Relaxed structures: P63/mmc Tb(0001) on Fm-3m TaN(100)

5 cells of Tb(0001) on 6 of TaN(100), with [1-100] along [011]; the film is strained by +2.4% and −1.5% in the plane and −0.3% along its normal. The learned potential PET-MAD placed the film on the substrate, for up to three pairs of terminations. DFT then relaxed up to 6 Å on each side of the interface, with the rest of the substrate held and the rest of the film rigid, and the same atoms of each slab alone.

The interface (N36Ta36Tb25), relaxed in r2SCAN+rVV10:
97
Lattice="-6.2063 0 0 -3.1032 -9.3095 0 0 0 38.4" pbc="T T F"
N -6.484 -6.307 6.602
N -3.381 -6.307 6.602
N -6.484 -3.204 6.602
N -3.381 -3.204 6.602
N -3.381 -0.101 6.602
N -0.277 -0.101 6.602
Ta -8.037 -7.862 6.963
Ta -4.934 -7.862 6.963
Ta -4.934 -4.759 6.963
Ta -1.831 -4.759 6.963
Ta -4.934 -1.655 6.963
Ta -1.831 -1.655 6.963
Ta -6.444 -6.285 8.888
Ta -3.341 -6.285 8.888
Ta -6.444 -3.182 8.888
Ta -3.341 -3.182 8.888
Ta -3.341 -0.079 8.888
Ta -0.238 -0.079 8.888
N -7.995 -7.833 9.139
N -4.892 -7.833 9.139
N -4.892 -4.73 9.139
N -1.789 -4.73 9.139
N -4.892 -1.627 9.139
N -1.789 -1.627 9.139
N -6.507 -6.299 11.143
N -3.404 -6.299 11.143
N -6.507 -3.196 11.143
N -3.404 -3.196 11.143
N -3.404 -0.093 11.143
N -0.301 -0.093 11.143
Ta -8.05 -7.848 11.354
Ta -4.947 -7.848 11.354
Ta -4.947 -4.745 11.354
Ta -1.844 -4.745 11.354
Ta -4.947 -1.641 11.354
Ta -1.844 -1.641 11.354
Ta -3.37 -9.261 13.347
Ta -6.46 -6.15 13.34
Ta -6.212 -3.132 13.328
Ta -3.116 -0.015 13.336
Ta -3.119 -6.218 13.351
Ta -3.378 -3.076 13.366
N -1.659 -1.676 13.536
N -7.859 -7.851 13.558
N -4.817 -7.612 13.57
N -4.758 -4.764 13.611
N -1.715 -4.518 13.575
N -4.82 -1.413 13.564
N -3.294 -9.175 15.567
N -3.212 -6.276 15.611
N -6.409 -6.208 15.577
N -6.355 -3.116 15.569
N -3.243 -3.035 15.612
N -3.236 -0.138 15.555
Ta -7.833 -7.851 15.8
Ta -4.93 -7.783 15.773
Ta -4.811 -4.695 15.791
Ta -1.683 -4.645 15.793
Ta -4.921 -1.499 15.772
Ta -1.61 -1.519 15.752
Ta -6.368 -9.263 17.78
Ta -6.256 -6.095 17.822
Ta -3.37 -6.077 17.819
Ta -3.384 -3.25 17.804
Ta -6.229 -3.23 17.802
Ta -0.087 -0.037 17.783
N -7.909 -7.623 17.927
N -1.691 -1.654 17.859
N -4.768 -7.772 17.976
N -4.757 -1.579 17.991
N -1.712 -4.643 18.082
N -4.81 -4.664 18.5
Tb -7.878 -7.098 20.246
Tb -1.667 -2.215 20.186
Tb -4.76 -8.105 20.349
Tb -4.764 -1.243 20.375
Tb -4.932 -4.693 20.742
Tb -2.604 -4.654 23.279
Tb -8.989 -8.403 23.389
Tb -2.781 -0.909 23.388
Tb -5.849 -6.565 23.477
Tb -5.86 -2.752 23.451
Tb -4.819 -8.386 26.16
Tb -7.922 -6.524 26.16
Tb -4.819 -4.662 26.16
Tb -1.716 -2.8 26.16
Tb -4.819 -0.938 26.16
Tb -8.912 -8.389 29.011
Tb -5.809 -6.527 29.011
Tb -2.705 -4.665 29.011
Tb -5.808 -2.803 29.011
Tb -2.705 -0.941 29.011
Tb -4.823 -8.399 31.736
Tb -7.926 -6.537 31.736
Tb -4.823 -4.676 31.736
Tb -1.72 -2.814 31.736
Tb -4.823 -0.952 31.736

The strained slab of P63/mmc Tb(0001) alone (Tb25), relaxed in r2SCAN+rVV10:
25
Lattice="-6.2063 0 0 -3.1032 -9.3095 0 0 0 25.6" pbc="T T F"
Tb -4.862 -8.446 7.224
Tb -7.965 -6.584 7.224
Tb -4.862 -4.722 7.224
Tb -1.758 -2.86 7.224
Tb -4.862 -0.998 7.224
Tb -8.951 -8.436 9.949
Tb -5.848 -6.574 9.949
Tb -2.744 -4.712 9.949
Tb -5.847 -2.85 9.949
Tb -2.744 -0.988 9.949
Tb -4.857 -8.433 12.8
Tb -7.96 -6.571 12.8
Tb -4.857 -4.709 12.8
Tb -1.754 -2.847 12.8
Tb -4.857 -0.985 12.8
Tb -8.95 -8.436 15.652
Tb -5.847 -6.574 15.652
Tb -2.744 -4.713 15.652
Tb -5.847 -2.851 15.652
Tb -2.744 -0.989 15.652
Tb -4.861 -8.447 18.376
Tb -7.964 -6.585 18.376
Tb -4.861 -4.723 18.376
Tb -1.758 -2.861 18.376
Tb -4.861 -0.999 18.376
